Crystal record: Rb2MoPAs (Immm)

Rb2MoPAs was derived from Rb2VPAs (Immm; itself a randomly generated crystal) by replacing V by Mo.

GPAW relaxed the cell in PBEsol, with GPAW's PBE PAW data sets, plane waves to 500 eV, Gaussian smearing of 0.1 eV. That geometry also served for all-electron WC (FLEUR). A copy was also relaxed with the machine-learned potential SevenNet-0.

Computing times, on virtual CPUs of a shared server
Method | k-points | One run
PBEsol (GPAW) | 10×10×10 | 2.8 min on 6 CPUs
WC (FLEUR) | 10×10×10 | not given
SevenNet-0 | n/a | under 1 s on 1 CPU
One run is the wall time to compute the 5-atom cell from scratch, at fixed geometry with those k-points, plus any analysis of its bands, orbitals and charges, which differs between methods.

The density of states is a broadened average over interpolated bands, and can be 20% or more from the value at the Fermi level itself. The formation energy's elemental references include orthorhombic P.

Method | Formation energy (eV/atom) | Volume per atom (Å³) | Bulk modulus (GPa) | Density of states at E_F (states/eV per atom)
PBEsol | 0.054 | 28.35 | n/a | 1.02
SevenNet-0 | −0.048 | 27.04 | 46 | n/a
WC | n/a | n/a | n/a | 0.90

It has no band gap in PBEsol, and the states at the Fermi level are mainly Mo d.

At 0 K, SevenNet-0 finds it unstable, with imaginary vibration in a supercell of 40 atoms (down to 33i cm⁻¹). In PBEsol it is unstable against its elements.

{"space_group": "Immm (No. 71)", "abc_angstrom": [4.72, 4.892, 12.278], "angles": [90, 90, 90], "sites": [["P", "2c", 0, 0, 0.5], ["Mo", "2d", 0, 0.5, 0], ["As", "2a", 0, 0, 0], ["Rb", "4j", 0.5, 0, 0.1897]]}